Relaxed structures from a DFT study of these cases:
- an O vacancy with added NH near the interface of amorphous HfO2 on amorphous In2O3
- an O vacancy near the interface of amorphous HfO2 on amorphous In2O3

They can include metastable forms and reference structures, such as a clean host or a free molecule. Learned potentials proposed many of the starting structures, and made any amorphous part.

A periodic cell (HHf40In52NO157), relaxed in r2SCAN:
251
Lattice="11 0 0 0 11 0 0 0 26.2338" pbc="T T T"
O 10.89 9.497 0.006
Hf 7.721 8.156 0.207
O 5.855 9.484 0.247
Hf 5.566 5.493 0.315
O 9.532 7.152 0.255
O 10.997 4.589 0.409
O 3.889 6.475 0.532
In 9.853 0.242 0.632
O 1.077 0.837 0.572
In 1.812 5.713 0.566
O 7.742 0.875 0.753
O 2.724 3.689 0.997
O 2.809 9.676 1.117
In 5.733 0.354 1.389
In 0.768 2.925 1.422
In 4.347 8.305 1.434
O 3.784 1.279 1.596
O 6.495 7.222 1.654
O 8.673 9.336 1.67
O 9.912 1.996 1.891
In 10.719 8.324 1.896
In 7.932 2.869 2.04
O 5.574 4.621 2.096
O 1.501 7.243 2.084
In 2.127 0.151 2.45
O 6.1 2.028 2.642
In 4.189 3.076 2.698
O 1.01 4.749 2.905
O 8.251 4.726 3.029
O 0.199 10.185 3.062
O 5.619 10.158 3.212
O 1.373 1.951 3.294
In 7.48 9.164 3.328
O 4.253 7.492 3.407
In 6.49 5.937 3.451
In 10.149 5.335 3.62
O 10.025 7.458 3.747
In 2.356 6.433 3.789
In 10.288 1.423 3.914
O 8.247 1.986 4.088
O 3.499 4.505 4.179
O 7.152 7.568 4.51
O 2.673 10.549 4.501
In 6.336 0.939 4.565
O 4.344 1.985 4.649
In 1.571 3.599 4.669
O 10.424 3.413 4.767
In 4.225 9.034 4.861
O 7.886 10.418 4.936
In 0.782 9.574 5.031
O 2.231 8.036 5.284
O 6.41 4.992 5.412
In 8.292 3.57 5.508
O 1.266 5.58 5.569
O 10.707 0.457 5.691
O 9.223 5.481 5.675
In 8.949 7.511 5.657
In 4.795 3.697 5.819
In 3.195 0.854 6.135
O 6.688 2.367 6.224
O 5.089 10.665 6.165
O 1.829 2.541 6.443
O 10.359 8.883 6.472
O 4.608 7.891 6.647
In 8.983 10.54 6.662
In 10.751 4.928 7.018
In 2.616 6.715 6.995
In 6.014 6.316 7.149
O 4.172 5.175 7.238
O 7.573 7.872 7.194
O 9.627 3.089 7.423
In 0.321 1.572 7.532
O 4.206 2.316 7.47
O 1.876 10.877 7.609
In 5.997 1.344 7.882
In 5.718 9.305 7.885
O 1.563 5.007 8.136
O 7.397 10.741 8.081
O 10.078 6.455 8.302
O 10.114 0.088 8.396
In 2.962 3.593 8.542
O 7.276 5.125 8.591
O 1.692 7.684 8.578
In 0.369 9.26 8.578
O 4.701 10.926 9.017
In 8.263 7.147 9.091
O 5.935 7.617 9.12
In 8.69 3.471 9.334
O 1.5 2.145 9.361
In 2.655 0.323 9.603
O 6.62 2.357 9.61
In 0.697 6.055 9.712
O 9.558 8.842 9.695
O 10.444 4.347 9.97
In 8.617 10.784 9.996
O 4.037 4.17 10.186
In 6.028 4.463 10.177
O 1.34 9.964 10.446
O 9.324 1.785 10.627
In 5.575 0.788 10.872
O 6.673 9.979 10.854
In 0.349 2.87 11.083
O 7.915 7.281 11.188
In 5.676 7.979 11.177
O 3.596 1.106 11.341
O 7.83 4.245 11.29
O 3.565 7.415 11.26
O 0.457 7.141 11.449
O 1.663 4.718 11.529
O 5.729 5.872 11.742
In 9.683 8.252 11.814
In 1.993 8.588 11.872
In 3.647 5.402 11.962
O 9.035 10.271 12.062
In 8.277 2.571 12.421
O 6.726 1.177 12.506
O 0.96 1.586 12.736
In 7.668 5.833 12.748
O 10.224 3.667 12.862
In 0.218 5.495 12.945
In 3.04 2.219 13.034
O 4.441 3.693 13.124
O 5.826 8.658 13.203
In 7.193 10.24 13.221
O 0.207 9.038 13.297
In 10.499 10.99 13.314
O 9.497 6.776 13.406
O 3.115 9.065 13.564
O 9.269 1.562 14.011
O 7.203 3.505 14.153
O 1.587 3.938 14.229
O 3.975 6.086 14.174
O 3.648 1.006 14.601
Hf 0.12 2.651 14.604
O 6.715 6.027 14.588
O 0.783 6.444 14.73
Hf 4.523 8.095 14.731
O 8.738 9.284 14.681
Hf 5.389 4.329 14.807
In 2.243 10.422 14.847
O 6.894 0.36 15.138
O 0.5 0.539 15.132
Hf 10.45 8.034 15.124
Hf 2.421 5.509 15.521
Hf 7.935 2.222 15.599
O 9.685 3.656 15.634
O 1.21 8.814 15.741
O 3.586 3.863 15.927
O 6.173 8.432 15.86
O 3.872 9.755 16.088
Hf 4.927 0.629 16.188
O 5.901 2.619 16.244
O 9.248 6.554 16.267
Hf 7.161 6.846 16.442
O 3.349 7.173 16.366
Hf 8.084 10.088 16.475
O 9.131 0.851 16.584
O 0.88 2.441 16.602
O 5.694 5.378 16.723
O 10.065 9.421 16.898
Hf 9.411 4.752 17.279
Hf 0.079 0.749 17.4
O 1.728 5.057 17.368
Hf 2.274 8.519 17.42
O 8.047 3.249 17.456
O 6.259 10.739 17.471
O 3.659 1.187 17.614
Hf 2.56 3.112 17.642
O 7.854 8.386 17.761
O 1.54 10.419 17.868
Hf 6.252 3.995 18.002
O 7.668 5.63 18.235
O 0.653 7.491 18.153
O 4.395 3.468 18.534
H 3.72 6.062 18.547
O 10.607 4.456 18.793
Hf 9.91 8.631 18.794
O 8.487 10.396 18.823
O 1.484 1.662 18.946
O 10.076 1.556 19.04
Hf 6.58 9.704 19.121
O 3.19 9.058 19.224
Hf 2.927 0.173 19.372
Hf 1.202 5.819 19.387
O 5.862 7.865 19.393
N 3.297 6.177 19.471
O 2.1 3.869 19.637
O 9.102 7.175 19.898
O 4.972 10.768 19.879
Hf 0.234 2.922 20.134
O 6.15 4.487 20.064
Hf 7.176 6.409 20.206
O 10.523 9.878 20.235
Hf 8.932 0.611 20.435
Hf 4.073 3.769 20.497
Hf 4.078 7.68 20.527
O 7.207 1.816 20.588
O 0.569 7.387 20.686
O 3.671 1.748 20.763
O 7.178 10.263 21.058
O 0.287 4.902 21.199
O 1.949 10.754 21.215
O 9.579 2.491 21.345
O 8.431 5.142 21.305
Hf 5.593 0.826 21.5
O 5.525 6.641 21.527
Hf 0.871 9.092 21.722
Hf 7.453 3.495 21.84
Hf 9.918 6.531 21.846
O 1.083 2.464 22.004
O 3.175 4.752 22.005
O 7.825 7.613 21.977
O 2.811 8.024 22.049
O 5.364 2.896 22.127
O 9.343 0.117 22.367
O 10.039 8.525 22.636
O 4.279 10.946 22.722
Hf 2.475 1.068 22.823
Hf 8.05 9.566 22.88
Hf 1.318 4.442 23.044
O 6.487 4.769 23.232
Hf 10.24 1.782 23.288
O 0.63 6.441 23.252
Hf 6.546 6.79 23.384
O 6.808 0.31 23.541
O 8.212 2.751 23.506
Hf 4.454 4.4 23.614
O 6.177 8.819 23.639
O 0.824 0.594 23.828
O 2.995 2.826 23.819
O 1.186 9.033 23.809
O 9.176 6.29 23.886
O 10.744 3.652 24.018
O 4.604 6.426 23.991
Hf 2.66 7.307 24.017
O 2.51 5.233 24.527
Hf 5.056 10.309 24.527
Hf 10.491 7.875 24.679
O 8.598 9.014 24.793
O 3.155 0.425 24.863
O 3.554 8.913 24.907
O 9.376 1.111 25.024
Hf 7.449 1.76 25.107
In 9.401 4.77 25.339
O 6.911 6.555 25.439
O 4.978 3.885 25.512
O 5.495 1.137 25.587
O 1.306 7.4 25.612
Hf 1.806 10.075 25.559
In 3.545 2.241 25.879
O 7.852 3.594 26.184

A periodic cell (HHf40In52NO157, charge +2), relaxed in r2SCAN:
251
Lattice="11 0 0 0 11 0 0 0 26.2338" pbc="T T T"
O 10.874 9.491 0.008
Hf 7.705 8.143 0.215
Hf 5.601 5.471 0.337
O 9.514 7.15 0.269
O 5.829 9.471 0.256
O 10.99 4.571 0.42
In 1.829 5.67 0.517
O 3.905 6.44 0.51
In 9.817 0.23 0.639
O 1.057 0.827 0.572
O 7.721 0.885 0.747
O 2.712 3.676 0.986
O 2.759 9.65 1.128
In 5.724 0.345 1.394
In 0.757 2.893 1.4
In 4.319 8.287 1.392
O 3.774 1.27 1.589
O 6.502 7.171 1.634
O 8.658 9.35 1.662
O 9.897 1.984 1.898
In 10.71 8.326 1.891
In 7.921 2.869 2.055
O 5.578 4.593 2.113
O 1.485 7.189 2.058
In 2.121 0.147 2.459
O 6.098 2.008 2.654
In 4.187 3.057 2.705
O 1.007 4.774 2.912
O 8.237 4.717 3.064
O 0.201 10.172 3.06
O 5.612 10.161 3.226
O 1.368 1.963 3.282
In 7.481 9.189 3.331
O 4.255 7.49 3.374
In 6.469 5.944 3.457
In 10.137 5.344 3.614
O 10.035 7.461 3.736
In 2.378 6.428 3.785
In 10.284 1.428 3.922
O 8.25 2 4.104
O 3.499 4.505 4.172
O 7.15 7.581 4.493
O 2.669 10.554 4.505
In 6.334 0.944 4.578
O 4.335 1.993 4.656
In 1.582 3.597 4.667
O 10.437 3.428 4.767
In 4.231 9.042 4.833
O 7.895 10.431 4.937
In 0.782 9.569 5.031
O 2.237 8.033 5.261
O 6.403 5.01 5.416
In 8.274 3.603 5.495
O 1.291 5.578 5.573
In 8.942 7.527 5.634
O 10.716 0.458 5.692
O 9.233 5.498 5.68
In 4.794 3.701 5.825
In 3.196 0.855 6.139
O 6.683 2.391 6.224
O 5.094 10.676 6.159
O 1.831 2.549 6.445
O 10.363 8.874 6.477
O 4.609 7.897 6.622
In 8.992 10.541 6.663
In 10.774 4.925 6.994
In 2.63 6.721 6.98
In 6.012 6.328 7.145
O 4.172 5.18 7.246
O 7.581 7.877 7.185
O 9.648 3.11 7.439
In 0.324 1.582 7.532
O 4.206 2.315 7.476
O 1.879 10.883 7.62
In 6.006 1.357 7.88
In 5.719 9.323 7.853
O 1.559 5.004 8.147
O 7.405 10.753 8.075
O 10.076 6.396 8.348
O 10.122 0.098 8.397
In 2.968 3.597 8.542
O 7.275 5.143 8.596
O 1.672 7.681 8.555
In 0.383 9.289 8.585
O 4.715 10.931 9.017
In 8.255 7.164 9.083
O 5.926 7.639 9.094
In 8.688 3.5 9.332
O 1.498 2.155 9.37
In 2.67 0.332 9.602
O 6.627 2.377 9.607
In 0.737 6.063 9.728
O 9.562 8.84 9.68
O 10.421 4.397 10.039
In 8.632 10.797 9.982
O 4.029 4.175 10.198
In 6.02 4.473 10.173
O 1.35 9.976 10.453
O 9.335 1.81 10.617
In 5.596 0.803 10.86
O 6.703 10.001 10.862
In 0.353 2.855 11.081
In 5.68 8.002 11.139
O 7.889 7.298 11.173
O 3.56 7.436 11.237
O 3.618 1.109 11.333
O 7.815 4.266 11.297
O 0.449 7.176 11.445
O 1.644 4.745 11.525
O 5.704 5.894 11.738
In 9.666 8.257 11.804
In 1.995 8.608 11.887
In 3.631 5.415 11.954
O 9.078 10.28 12.045
In 8.293 2.591 12.415
O 6.737 1.205 12.504
O 0.966 1.579 12.75
In 7.628 5.856 12.747
O 10.234 3.647 12.857
In 0.141 5.508 12.884
In 3.06 2.171 13.039
O 4.405 3.713 13.155
O 5.862 8.687 13.168
In 7.235 10.276 13.206
In 10.522 10.974 13.325
O 9.453 6.793 13.387
O 0.245 9.027 13.363
O 3.135 9.073 13.566
O 9.28 1.553 14.006
O 7.214 3.545 14.153
O 1.585 3.911 14.225
O 3.896 6.147 14.172
O 3.613 0.979 14.622
Hf 0.125 2.612 14.612
O 6.634 6.066 14.579
O 0.729 6.423 14.67
Hf 4.607 8.134 14.651
O 8.772 9.318 14.67
Hf 5.385 4.329 14.809
In 2.249 10.334 14.947
O 6.9 0.379 15.127
Hf 10.48 8.045 15.143
O 0.512 0.476 15.159
Hf 2.34 5.444 15.412
Hf 7.934 2.229 15.585
O 9.697 3.646 15.617
O 6.244 8.468 15.829
O 1.336 8.631 15.85
O 3.582 3.894 15.939
O 3.964 9.724 16.05
Hf 4.917 0.622 16.181
O 5.892 2.653 16.221
O 9.24 6.554 16.231
Hf 7.182 6.864 16.435
O 3.507 7.104 16.474
Hf 8.081 10.104 16.46
O 9.139 0.87 16.582
O 0.892 2.408 16.598
O 5.656 5.43 16.746
O 10.093 9.462 16.885
H 4.132 6.574 17.006
Hf 9.411 4.746 17.25
O 1.636 5.079 17.273
Hf 0.078 0.707 17.395
O 8.034 3.263 17.434
O 6.261 10.75 17.458
O 3.633 1.185 17.596
Hf 2.552 3.161 17.63
Hf 2.253 8.386 17.646
O 7.873 8.397 17.756
Hf 6.241 4.007 17.992
O 1.519 10.351 17.955
O 7.665 5.636 18.22
O 0.493 7.496 18.16
O 4.398 3.444 18.55
O 10.572 4.415 18.779
Hf 9.832 8.668 18.799
O 8.461 10.423 18.812
O 1.53 1.736 18.968
O 10.12 1.524 19.05
Hf 6.552 9.726 19.122
N 2.953 6.67 19.163
O 3.27 9.164 19.294
Hf 2.946 0.226 19.387
Hf 1.077 5.855 19.378
O 5.855 7.875 19.377
O 2.158 4.008 19.6
O 9.081 7.182 19.905
O 5.007 10.849 19.879
Hf 0.237 2.933 20.138
O 6.149 4.465 20.059
Hf 7.167 6.404 20.189
O 10.456 9.886 20.271
Hf 8.948 0.605 20.444
Hf 4.117 3.647 20.53
Hf 4.031 7.664 20.512
O 7.221 1.811 20.608
O 0.51 7.422 20.695
O 3.639 1.725 20.824
O 7.189 10.247 21.063
O 0.26 4.912 21.19
O 1.901 10.779 21.212
O 9.594 2.488 21.342
O 8.427 5.143 21.293
O 5.479 6.618 21.468
Hf 5.654 0.788 21.569
Hf 0.837 9.129 21.747
Hf 7.463 3.495 21.839
O 3.217 4.764 21.934
Hf 9.889 6.538 21.865
O 1.103 2.49 21.987
O 7.791 7.598 21.983
O 2.776 8.07 22.034
O 5.387 2.86 22.148
O 9.329 0.129 22.394
O 10.004 8.53 22.657
O 4.257 10.922 22.722
Hf 2.477 1.071 22.818
Hf 8.047 9.562 22.888
Hf 1.326 4.444 23.009
O 6.46 4.793 23.196
O 0.657 6.465 23.21
Hf 10.236 1.792 23.301
Hf 6.486 6.809 23.375
O 6.785 0.332 23.514
O 8.219 2.787 23.523
Hf 4.441 4.417 23.607
O 6.155 8.84 23.624
O 0.817 0.61 23.828
O 3 2.842 23.792
O 1.155 9.049 23.827
O 9.213 6.283 23.903
O 4.556 6.459 23.926
O 10.767 3.67 24.007
Hf 2.627 7.328 23.995
O 2.51 5.236 24.494
Hf 5.029 10.308 24.534
Hf 10.468 7.883 24.696
O 8.574 9.019 24.806
O 3.144 0.443 24.865
O 3.522 8.922 24.921
O 9.364 1.137 25.037
Hf 7.435 1.785 25.115
In 9.405 4.754 25.339
O 6.886 6.564 25.404
O 4.987 3.89 25.494
O 5.49 1.131 25.584
O 1.275 7.359 25.603
Hf 1.781 10.108 25.562
In 3.56 2.252 25.869
O 7.826 3.618 26.199

A periodic cell (HHf40In52NO157, charge +3, net moment 1 μB), relaxed in r2SCAN:
251
Lattice="11 0 0 0 11 0 0 0 26.2338" pbc="T T T"
O 10.867 9.461 0.016
Hf 7.706 8.119 0.201
Hf 5.607 5.433 0.334
O 9.516 7.136 0.295
O 5.84 9.457 0.265
O 10.971 4.533 0.457
In 1.847 5.591 0.465
In 9.783 0.186 0.627
O 1.058 0.765 0.573
O 3.902 6.391 0.557
O 7.712 0.873 0.741
O 2.698 3.62 0.981
O 2.704 9.543 1.191
In 0.744 2.791 1.286
In 5.736 0.327 1.397
In 4.356 8.264 1.37
O 3.78 1.224 1.59
O 6.498 7.165 1.643
O 8.64 9.351 1.661
O 9.891 1.94 1.886
In 10.658 8.339 1.889
In 7.926 2.859 2.057
O 5.597 4.561 2.115
O 1.457 7.131 2.077
In 2.124 0.127 2.466
O 6.111 1.985 2.664
In 4.197 3.023 2.697
O 1.077 5.007 2.887
O 8.241 4.706 3.099
O 0.208 10.155 3.069
O 1.378 2.011 3.229
O 5.603 10.155 3.24
In 7.463 9.178 3.328
O 4.277 7.502 3.381
In 6.465 5.936 3.453
In 10.142 5.36 3.601
O 10.022 7.467 3.727
In 2.472 6.438 3.843
In 10.304 1.441 3.915
O 8.274 2.007 4.12
O 3.526 4.494 4.161
O 7.138 7.574 4.501
O 2.662 10.566 4.515
In 6.351 0.945 4.587
In 1.615 3.61 4.64
O 4.339 1.991 4.657
O 10.487 3.473 4.687
In 4.25 9.068 4.836
O 7.896 10.417 4.934
In 0.783 9.565 5.043
O 2.257 8.044 5.271
O 6.422 5.012 5.417
In 8.284 3.628 5.48
O 1.348 5.565 5.602
In 8.932 7.527 5.613
O 10.715 0.455 5.685
O 9.291 5.507 5.721
In 4.816 3.697 5.826
In 3.194 0.865 6.144
O 6.692 2.4 6.225
O 5.096 10.687 6.169
O 1.814 2.556 6.43
O 10.365 8.85 6.486
O 4.625 7.906 6.625
In 8.994 10.527 6.659
In 10.839 4.878 6.995
In 2.662 6.731 6.998
In 6.026 6.329 7.144
O 4.191 5.18 7.243
O 7.622 7.831 7.209
O 9.661 3.107 7.416
In 0.323 1.572 7.531
O 4.205 2.315 7.47
O 1.876 10.896 7.633
In 6.007 1.352 7.873
In 5.704 9.33 7.88
O 7.403 10.743 8.066
O 1.587 5.006 8.176
O 10.115 0.091 8.396
O 10.066 6.208 8.524
O 1.64 7.676 8.531
In 2.987 3.59 8.55
O 7.258 5.144 8.607
In 0.395 9.31 8.606
O 4.706 10.94 9.016
In 8.213 7.154 9.137
O 5.921 7.641 9.104
In 8.651 3.497 9.301
O 1.477 2.176 9.372
In 2.665 0.347 9.619
O 6.625 2.378 9.595
O 9.566 8.805 9.662
In 0.895 6.077 9.801
O 10.362 4.502 9.991
In 8.63 10.787 9.974
O 4.015 4.189 10.213
In 6.005 4.476 10.194
O 1.358 9.977 10.459
O 9.355 1.853 10.585
O 6.703 10.001 10.841
In 5.6 0.802 10.859
In 0.336 2.877 11.071
O 7.874 7.319 11.207
O 3.522 7.423 11.231
In 5.65 8.003 11.153
O 3.624 1.129 11.328
O 7.808 4.276 11.29
O 1.623 4.751 11.499
O 0.456 7.187 11.475
O 5.697 5.903 11.748
In 9.668 8.26 11.813
In 1.994 8.628 11.924
In 3.629 5.422 11.99
O 9.092 10.295 12.018
In 8.29 2.606 12.408
O 6.755 1.205 12.491
O 0.964 1.597 12.748
O 10.232 3.663 12.806
In 7.618 5.857 12.764
In 0.138 5.521 12.915
In 3.056 2.17 13.044
O 4.395 3.719 13.161
O 5.854 8.707 13.164
In 7.243 10.281 13.204
O 9.445 6.8 13.397
O 0.246 9.036 13.366
In 10.503 10.972 13.354
O 3.149 9.1 13.577
O 9.284 1.578 13.997
O 7.211 3.562 14.148
O 1.565 3.95 14.211
O 3.88 6.165 14.178
O 3.614 0.995 14.634
Hf 0.132 2.622 14.608
O 6.609 6.081 14.589
O 8.79 9.371 14.64
O 0.717 6.433 14.697
Hf 4.616 8.153 14.664
Hf 5.377 4.334 14.821
In 2.256 10.351 14.967
O 6.901 0.396 15.126
O 0.516 0.491 15.161
Hf 10.48 8.06 15.152
Hf 2.337 5.459 15.434
Hf 7.937 2.24 15.58
O 9.701 3.666 15.598
O 6.278 8.492 15.814
O 1.342 8.641 15.843
O 3.57 3.899 15.935
O 3.985 9.734 16.052
Hf 4.925 0.636 16.189
O 5.894 2.668 16.224
O 9.224 6.563 16.233
Hf 7.177 6.869 16.447
O 3.516 7.116 16.492
Hf 8.079 10.112 16.455
O 9.144 0.876 16.575
O 0.89 2.429 16.591
O 5.65 5.437 16.761
O 10.077 9.434 16.87
H 4.152 6.582 17.008
Hf 9.417 4.752 17.245
O 1.643 5.087 17.294
Hf 0.085 0.732 17.4
O 8.043 3.272 17.425
O 6.272 10.765 17.465
O 3.647 1.194 17.612
Hf 2.546 3.171 17.643
Hf 2.234 8.393 17.643
O 7.859 8.4 17.768
O 1.522 10.362 17.924
Hf 6.248 4.01 18
O 7.667 5.636 18.227
O 0.494 7.492 18.173
O 4.391 3.477 18.553
O 10.568 4.412 18.787
Hf 9.826 8.66 18.795
O 8.474 10.422 18.807
O 1.521 1.728 18.954
O 10.112 1.527 19.056
Hf 6.564 9.723 19.118
N 2.964 6.663 19.198
O 3.203 9.149 19.319
Hf 2.938 0.215 19.382
Hf 1.055 5.843 19.396
O 5.854 7.873 19.384
O 2.15 4.006 19.618
O 9.094 7.168 19.91
O 4.997 10.805 19.891
Hf 0.237 2.922 20.144
O 6.156 4.451 20.07
Hf 7.174 6.396 20.198
O 10.461 9.868 20.272
Hf 8.954 0.591 20.446
Hf 4.112 3.636 20.536
Hf 4.063 7.698 20.54
O 7.221 1.792 20.612
O 0.546 7.393 20.727
O 3.648 1.71 20.815
O 7.195 10.23 21.064
O 0.248 4.891 21.208
O 1.9 10.77 21.218
O 8.425 5.134 21.303
O 9.593 2.474 21.353
O 5.483 6.61 21.479
Hf 5.651 0.77 21.562
Hf 0.841 9.108 21.745
Hf 7.468 3.479 21.84
Hf 9.896 6.525 21.873
O 1.102 2.47 21.997
O 3.214 4.735 21.959
O 7.803 7.583 21.992
O 2.804 8.06 22.063
O 5.389 2.842 22.154
O 9.332 0.109 22.398
O 10.018 8.51 22.67
O 4.26 10.904 22.73
Hf 2.469 1.041 22.825
Hf 8.056 9.541 22.889
Hf 1.323 4.425 23.017
O 6.466 4.766 23.211
Hf 10.241 1.767 23.3
O 0.646 6.427 23.253
Hf 6.493 6.782 23.374
O 6.791 0.312 23.522
O 8.23 2.785 23.535
Hf 4.452 4.382 23.61
O 6.164 8.815 23.636
O 0.813 0.579 23.831
O 3.012 2.803 23.806
O 1.17 9.01 23.842
O 9.203 6.259 23.919
O 4.563 6.423 23.949
O 10.787 3.632 24.039
Hf 2.638 7.298 24.008
O 2.511 5.202 24.517
Hf 5.034 10.285 24.529
Hf 10.482 7.84 24.703
O 8.586 8.996 24.811
O 3.138 0.385 24.885
O 9.362 1.123 25.041
O 3.542 8.876 24.963
Hf 7.431 1.764 25.104
In 9.399 4.707 25.328
O 6.883 6.542 25.415
O 4.986 3.856 25.506
O 5.487 1.105 25.582
O 1.296 7.345 25.642
Hf 1.788 10.04 25.579
In 3.575 2.207 25.859
O 7.816 3.606 26.214

A periodic cell (HHf40In52NO157, charge +3, net moment 1 μB), relaxed in r2SCAN:
251
Lattice="11 0 0 0 11 0 0 0 26.2338" pbc="T T T"
O 7.799 3.682 0.014
O 10.886 9.458 0.007
Hf 7.73 8.13 0.193
Hf 5.66 5.389 0.316
O 9.542 7.103 0.266
O 5.882 9.465 0.254
O 0.022 4.539 0.432
In 1.893 5.598 0.439
O 3.957 6.374 0.548
In 9.832 0.198 0.642
O 1.092 0.758 0.583
O 7.745 0.877 0.789
O 2.723 3.616 0.989
O 2.752 9.524 1.197
In 0.767 2.803 1.3
In 5.747 0.326 1.406
In 4.41 8.243 1.367
O 3.788 1.214 1.601
O 6.536 7.19 1.663
O 8.677 9.335 1.656
O 9.919 1.962 1.9
In 10.68 8.315 1.876
In 7.936 2.861 2.066
O 5.616 4.556 2.117
O 1.466 7.086 2.073
In 2.145 0.114 2.47
O 6.118 1.984 2.678
In 4.207 3.018 2.695
O 1.069 4.976 2.901
O 0.235 10.129 3.052
O 1.391 1.999 3.244
O 8.242 4.693 3.15
O 5.617 10.134 3.233
In 7.48 9.151 3.311
O 4.302 7.471 3.389
In 6.448 5.942 3.46
In 10.149 5.363 3.63
O 10.027 7.47 3.732
In 2.484 6.419 3.839
In 10.318 1.449 3.923
O 8.285 1.989 4.123
O 3.534 4.484 4.162
O 7.135 7.572 4.516
O 2.671 10.542 4.518
In 6.358 0.925 4.585
In 1.626 3.599 4.649
O 4.337 1.975 4.658
O 10.495 3.47 4.718
In 4.265 9.048 4.839
O 7.902 10.394 4.928
In 0.784 9.54 5.029
O 2.264 8.025 5.264
O 6.413 5.005 5.423
In 8.27 3.63 5.457
O 1.344 5.555 5.601
In 8.923 7.523 5.627
O 10.724 0.436 5.679
O 9.284 5.504 5.735
In 4.819 3.676 5.826
In 3.197 0.847 6.139
O 6.694 2.386 6.222
O 5.106 10.669 6.171
O 1.819 2.547 6.44
O 10.366 8.84 6.489
O 4.62 7.89 6.639
In 8.993 10.522 6.651
In 10.833 4.85 6.992
In 2.651 6.719 6.997
O 4.177 5.16 7.235
In 6.015 6.306 7.155
O 7.609 7.819 7.226
O 9.654 3.079 7.411
In 0.319 1.556 7.525
O 4.205 2.293 7.473
O 1.87 10.882 7.624
In 6.004 1.327 7.863
In 5.71 9.298 7.896
O 7.402 10.722 8.07
O 1.577 5 8.174
O 10.107 0.075 8.394
In 2.98 3.58 8.53
O 10.057 6.209 8.509
O 1.638 7.669 8.54
O 7.249 5.119 8.606
In 0.381 9.295 8.596
O 4.697 10.912 9.006
O 5.915 7.601 9.127
In 8.199 7.128 9.15
In 8.636 3.465 9.281
O 1.471 2.169 9.363
In 2.653 0.335 9.599
O 6.62 2.346 9.596
O 9.557 8.787 9.674
In 0.873 6.068 9.794
O 10.346 4.488 9.948
In 8.614 10.757 9.974
O 4.012 4.195 10.189
In 6.005 4.454 10.203
O 1.335 9.979 10.453
O 9.354 1.823 10.582
In 5.588 0.75 10.845
O 6.684 9.947 10.833
In 0.319 2.901 11.043
O 7.884 7.275 11.23
In 5.66 7.969 11.187
O 3.613 1.098 11.31
O 7.814 4.25 11.27
O 3.525 7.419 11.254
O 1.621 4.737 11.484
O 0.457 7.165 11.481
O 5.707 5.866 11.79
In 9.663 8.248 11.815
In 1.977 8.624 11.905
In 3.619 5.418 11.959
O 9.038 10.283 12.04
In 8.261 2.562 12.373
O 6.727 1.155 12.481
O 0.965 1.627 12.713
O 10.212 3.682 12.784
In 7.653 5.8 12.785
In 3.043 2.171 12.992
In 0.181 5.515 12.954
O 4.393 3.695 13.093
O 5.824 8.663 13.203
In 7.204 10.245 13.234
In 10.518 0.034 13.259
O 0.185 9.069 13.298
O 9.466 6.79 13.421
O 3.116 9.133 13.563
O 9.268 1.592 13.979
O 7.164 3.518 14.066
O 1.532 4.005 14.216
O 3.949 6.118 14.178
O 3.658 1.03 14.599
Hf 0.102 2.671 14.591
Hf 5.326 4.318 14.74
O 6.725 5.967 14.679
O 0.771 6.494 14.708
Hf 4.515 8.141 14.704
O 8.707 9.3 14.714
In 2.233 10.465 14.874
O 6.893 0.425 15.137
O 0.488 0.565 15.107
Hf 10.454 8.082 15.116
Hf 2.371 5.523 15.502
Hf 7.918 2.292 15.554
O 9.658 3.719 15.574
O 1.242 8.804 15.722
O 6.14 8.476 15.846
O 3.567 3.905 15.889
O 3.868 9.776 16.095
Hf 4.925 0.652 16.189
O 5.882 2.734 16.198
O 9.298 6.63 16.273
Hf 7.221 6.965 16.424
O 3.437 7.13 16.442
Hf 8.107 10.188 16.488
O 9.127 0.948 16.57
O 0.847 2.477 16.581
O 5.499 5.627 16.835
H 4.625 6.138 16.891
O 10.108 9.546 16.921
Hf 9.409 4.793 17.244
Hf 0.055 0.763 17.402
O 8.015 3.312 17.419
O 1.739 5.104 17.376
Hf 2.296 8.541 17.404
O 6.279 10.792 17.471
O 3.647 1.237 17.588
Hf 2.531 3.118 17.636
O 7.88 8.459 17.732
O 1.571 10.438 17.822
Hf 6.231 4.067 17.992
O 7.634 5.69 18.127
O 0.685 7.524 18.159
O 4.378 3.543 18.474
O 10.578 4.478 18.774
Hf 9.943 8.674 18.797
O 1.446 1.66 18.916
O 8.49 10.427 18.851
O 10.047 1.574 19.046
Hf 6.586 9.732 19.122
O 3.159 8.996 19.229
Hf 2.881 0.174 19.342
Hf 1.173 5.831 19.383
O 5.869 7.889 19.378
O 2.053 3.861 19.606
N 3.295 6.046 19.735
O 4.917 10.77 19.781
O 9.111 7.194 19.855
O 6.17 4.527 19.99
Hf 0.199 2.936 20.13
Hf 7.191 6.441 20.185
O 10.568 9.903 20.231
Hf 4.044 3.903 20.435
Hf 8.891 0.656 20.456
O 3.656 1.801 20.639
O 7.181 1.867 20.564
Hf 4.101 7.702 20.563
O 0.568 7.401 20.696
O 7.117 10.332 21.075
O 0.262 4.915 21.187
O 2.003 10.758 21.221
Hf 5.469 0.949 21.309
O 8.418 5.162 21.29
O 9.551 2.523 21.357
O 5.554 6.624 21.505
Hf 0.88 9.104 21.728
Hf 9.908 6.555 21.844
Hf 7.449 3.521 21.853
O 1.069 2.472 21.998
O 5.316 2.997 22.029
O 3.129 4.79 22
O 7.84 7.62 21.955
O 2.84 8.072 22.068
O 9.328 0.135 22.369
O 10.055 8.54 22.641
O 4.398 0.103 22.74
Hf 2.455 1.075 22.834
Hf 8.044 9.586 22.898
Hf 1.289 4.45 23.029
Hf 10.226 1.794 23.305
O 6.494 4.762 23.255
O 0.637 6.451 23.255
Hf 6.557 6.79 23.369
O 8.157 2.706 23.506
Hf 4.452 4.398 23.587
O 6.144 8.8 23.588
O 6.972 0.172 23.835
O 0.808 0.595 23.809
O 3 2.82 23.807
O 1.208 9.024 23.829
O 9.185 6.286 23.883
O 4.595 6.422 23.933
O 10.716 3.677 24.016
Hf 2.684 7.309 24.012
O 2.505 5.22 24.527
Hf 5.095 10.31 24.523
Hf 10.509 7.857 24.67
O 8.614 8.958 24.786
O 3.145 0.371 24.859
O 3.591 8.878 24.954
O 9.429 1.206 25.095
Hf 7.454 1.738 25.142
In 9.399 4.79 25.379
O 6.902 6.556 25.425
O 4.972 3.86 25.482
O 5.479 1.144 25.619
O 1.339 7.385 25.639
Hf 1.831 10.006 25.596
In 3.574 2.197 25.858
